Relaxed structures: CdPtRh2O6

In CdPtRh2O6, one O atom in 24 (2-fold site) was replaced by N, F or S. All runs used one cell of 40 atoms, in which the atoms and the lattice relaxed.

CdPtRh2O6 (Cmmm), relaxed in HSE06:
{"group": "Cmmm", "cell": {"a": 7.098, "b": 10.321, "c": 3.06}, "sites": [["Cd", "2a", 0, 0, 0], ["O", "4j", 0, 0.1772, 0.5], ["O", "8p", 0.2066, 0.3722, 0], ["Pt", "2b", 0, 0.5, 0], ["Rh", "4f", 0.25, 0.25, 0.5]]}

N substituting for O (2-fold site) in CdPtRh2O6 (Cmmm), 1 in 24, relaxed in r2SCAN:
{"group": "Imm2", "cell": {"a": 7.158, "b": 12.398, "c": 10.3}, "sites": [["Cd", "4d", 0, 0.1262, 0.996], ["Cd", "4d", 0, 0.3758, 0.998], ["N", "2a", 0, 0, 0.1941], ["O", "2a", 0, 0, 0.8286], ["O", "2b", 0, 0.5, 0.1691], ["O", "2b", 0, 0.5, 0.8298], ["O", "4d", 0, 0.2479, 0.1689], ["O", "4d", 0, 0.2485, 0.8289], ["O", "8e", 0.2009, 0.3756, 0.3698], ["O", "8e", 0.2027, 0.1253, 0.6297], ["O", "8e", 0.2034, 0.1254, 0.3717], ["O", "8e", 0.2045, 0.3742, 0.628], ["Pt", "4d", 0, 0.1256, 0.501], ["Pt", "4d", 0, 0.3763, 0.4997], ["Rh", "4c", 0.2404, 0, 0.2492], ["Rh", "4c", 0.249, 0.5, 0.2498], ["Rh", "8e", 0.2497, 0.2502, 0.2497]]}

N substituting for O (2-fold site) in CdPtRh2O6 (Cmmm), 1 in 24, relaxed in PBEsol:
{"group": "Imm2", "cell": {"a": 7.132, "b": 12.332, "c": 10.265}, "sites": [["Cd", "4d", 0, 0.1252, 0.0027], ["Cd", "4d", 0, 0.3756, 0.0021], ["N", "2a", 0, 0, 0.8072], ["O", "2a", 0, 0, 0.1738], ["O", "2b", 0, 0.5, 0.1706], ["O", "2b", 0, 0.5, 0.8298], ["O", "4d", 0, 0.2478, 0.1719], ["O", "4d", 0, 0.2481, 0.8294], ["O", "8e", 0.2014, 0.3757, 0.63], ["O", "8e", 0.2038, 0.1252, 0.3709], ["O", "8e", 0.2041, 0.1256, 0.6283], ["O", "8e", 0.2046, 0.3737, 0.372], ["Pt", "4d", 0, 0.1256, 0.4992], ["Pt", "4d", 0, 0.3759, 0.5002], ["Rh", "4c", 0.2412, 0, 0.751], ["Rh", "4c", 0.249, 0.5, 0.7503], ["Rh", "8e", 0.2497, 0.2504, 0.7501]]}

N substituting for O (2-fold site) in CdPtRh2O6 (Cmmm), 1 in 24, relaxed in HSE06:
{"group": "Imm2", "cell": {"a": 7.115, "b": 12.269, "c": 10.316}, "sites": [["Cd", "4d", 0, 0.1302, 0.9888], ["Cd", "4d", 0, 0.3762, 0], ["N", "2a", 0, 0, 0.2214], ["O", "2a", 0, 0, 0.8278], ["O", "2b", 0, 0.5, 0.1706], ["O", "2b", 0, 0.5, 0.8182], ["O", "4d", 0, 0.2439, 0.1722], ["O", "4d", 0, 0.2494, 0.8232], ["O", "8e", 0.2049, 0.375, 0.3708], ["O", "8e", 0.2077, 0.1264, 0.6275], ["O", "8e", 0.2089, 0.3774, 0.6268], ["O", "8e", 0.2094, 0.125, 0.3744], ["Pt", "4d", 0, 0.1266, 0.5018], ["Pt", "4d", 0, 0.3789, 0.4988], ["Rh", "4c", 0.2398, 0, 0.2503], ["Rh", "4c", 0.2491, 0.5, 0.2492], ["Rh", "8e", 0.2494, 0.2494, 0.2488]]}

F substituting for O (2-fold site) in CdPtRh2O6 (Cmmm), 1 in 24, relaxed in r2SCAN:
{"group": "Imm2", "cell": {"a": 7.177, "b": 12.419, "c": 10.292}, "sites": [["Cd", "4d", 0, 0.1268, 0.9963], ["Cd", "4d", 0, 0.3718, 0.0066], ["F", "2b", 0, 0.5, 0.8328], ["O", "2a", 0, 0, 0.1618], ["O", "2a", 0, 0, 0.8318], ["O", "2b", 0, 0.5, 0.1675], ["O", "4d", 0, 0.2486, 0.1716], ["O", "4d", 0, 0.253, 0.8319], ["O", "8e", 0.1994, 0.1231, 0.3694], ["O", "8e", 0.1994, 0.3747, 0.3696], ["O", "8e", 0.2017, 0.1256, 0.6302], ["O", "8e", 0.2025, 0.3744, 0.6293], ["Pt", "4d", 0, 0.1249, 0.5007], ["Pt", "4d", 0, 0.375, 0.5002], ["Rh", "4c", 0.2383, 0, 0.2468], ["Rh", "4c", 0.2498, 0, 0.7502], ["Rh", "8e", 0.2497, 0.2492, 0.2508]]}

F substituting for O (2-fold site) in CdPtRh2O6 (Cmmm), 1 in 24, relaxed in PBEsol:
{"group": "Imm2", "cell": {"a": 7.15, "b": 12.337, "c": 10.269}, "sites": [["Cd", "4d", 0, 0.1284, 0.9932], ["Cd", "4d", 0, 0.3729, 0.0038], ["F", "2a", 0, 0, 0.1702], ["O", "2a", 0, 0, 0.8302], ["O", "2b", 0, 0.5, 0.1702], ["O", "2b", 0, 0.5, 0.8359], ["O", "4d", 0, 0.2467, 0.1703], ["O", "4d", 0, 0.2512, 0.8259], ["O", "8e", 0.2007, 0.3769, 0.6301], ["O", "8e", 0.2016, 0.1252, 0.6295], ["O", "8e", 0.2033, 0.3744, 0.3704], ["O", "8e", 0.205, 0.1255, 0.3716], ["Pt", "4d", 0, 0.1247, 0.4997], ["Pt", "4d", 0, 0.375, 0.4993], ["Rh", "4c", 0.2382, 0.5, 0.7531], ["Rh", "4c", 0.2497, 0.5, 0.2497], ["Rh", "8e", 0.2497, 0.2508, 0.7491]]}

F substituting for O (2-fold site) in CdPtRh2O6 (Cmmm), 1 in 24, relaxed in HSE06:
{"group": "Imm2", "cell": {"a": 7.117, "b": 12.254, "c": 10.328}, "sites": [["Cd", "4d", 0, 0.1288, 0.0049], ["Cd", "4d", 0, 0.3743, 0.9977], ["F", "2a", 0, 0, 0.8316], ["O", "2a", 0, 0, 0.1768], ["O", "2b", 0, 0.5, 0.1623], ["O", "2b", 0, 0.5, 0.8214], ["O", "4d", 0, 0.2478, 0.8226], ["O", "4d", 0, 0.2484, 0.1818], ["O", "8e", 0.206, 0.376, 0.372], ["O", "8e", 0.2063, 0.1251, 0.3725], ["O", "8e", 0.2075, 0.3748, 0.6275], ["O", "8e", 0.2089, 0.1267, 0.6269], ["Pt", "4d", 0, 0.1264, 0.5006], ["Pt", "4d", 0, 0.3749, 0.4999], ["Rh", "4c", 0.2402, 0.5, 0.2466], ["Rh", "4c", 0.2497, 0.5, 0.7499], ["Rh", "8e", 0.2491, 0.2503, 0.251]]}

S substituting for O (2-fold site) in CdPtRh2O6 (Cmmm), 1 in 24, relaxed in r2SCAN:
{"group": "Imm2", "cell": {"a": 7.277, "b": 12.446, "c": 10.319}, "sites": [["Cd", "4d", 0, 0.1328, 0.0194], ["Cd", "4d", 0, 0.3741, 0.995], ["O", "2a", 0, 0, 0.1777], ["O", "2b", 0, 0.5, 0.1496], ["O", "2b", 0, 0.5, 0.8275], ["O", "4d", 0, 0.2485, 0.8297], ["O", "4d", 0, 0.251, 0.1715], ["O", "8e", 0.1873, 0.3729, 0.3648], ["O", "8e", 0.1949, 0.3741, 0.6319], ["O", "8e", 0.2015, 0.1245, 0.3706], ["O", "8e", 0.2027, 0.1261, 0.6275], ["Pt", "4d", 0, 0.1241, 0.4996], ["Pt", "4d", 0, 0.3722, 0.4991], ["Rh", "4c", 0.2375, 0.5, 0.2437], ["Rh", "4c", 0.2489, 0.5, 0.7509], ["Rh", "8e", 0.2484, 0.2495, 0.7509], ["S", "2a", 0, 0, 0.8446]]}

S substituting for O (2-fold site) in CdPtRh2O6 (Cmmm), 1 in 24, relaxed in PBEsol:
{"group": "Imm2", "cell": {"a": 7.244, "b": 12.375, "c": 10.288}, "sites": [["Cd", "4d", 0, 0.1327, 0.0187], ["Cd", "4d", 0, 0.3738, 0.9951], ["O", "2a", 0, 0, 0.1792], ["O", "2b", 0, 0.5, 0.1502], ["O", "2b", 0, 0.5, 0.8266], ["O", "4d", 0, 0.2483, 0.8276], ["O", "4d", 0, 0.2501, 0.1731], ["O", "8e", 0.189, 0.3732, 0.3652], ["O", "8e", 0.196, 0.3743, 0.6318], ["O", "8e", 0.2027, 0.1247, 0.3711], ["O", "8e", 0.2039, 0.1263, 0.627], ["Pt", "4d", 0, 0.1245, 0.4996], ["Pt", "4d", 0, 0.3727, 0.4992], ["Rh", "4c", 0.2377, 0.5, 0.2438], ["Rh", "4c", 0.2491, 0.5, 0.751], ["Rh", "8e", 0.2485, 0.2496, 0.7508], ["S", "2a", 0, 0, 0.8442]]}

S substituting for O (2-fold site) in CdPtRh2O6 (Cmmm), 1 in 24, relaxed in HSE06:
{"group": "Imm2", "cell": {"a": 7.229, "b": 12.307, "c": 10.337}, "sites": [["Cd", "4d", 0, 0.132, 0.9791], ["Cd", "4d", 0, 0.3742, 0.0028], ["O", "2a", 0, 0, 0.8179], ["O", "2b", 0, 0.5, 0.1794], ["O", "2b", 0, 0.5, 0.8491], ["O", "4d", 0, 0.2494, 0.174], ["O", "4d", 0, 0.2497, 0.8266], ["O", "8e", 0.1868, 0.3713, 0.6356], ["O", "8e", 0.1943, 0.3727, 0.3688], ["O", "8e", 0.2052, 0.1249, 0.3731], ["O", "8e", 0.2068, 0.1231, 0.6278], ["Pt", "4d", 0, 0.1199, 0.5004], ["Pt", "4d", 0, 0.3682, 0.5018], ["Rh", "4c", 0.2365, 0.5, 0.7561], ["Rh", "4c", 0.2467, 0.5, 0.2498], ["Rh", "8e", 0.2472, 0.2495, 0.249], ["S", "2a", 0, 0, 0.1553]]}
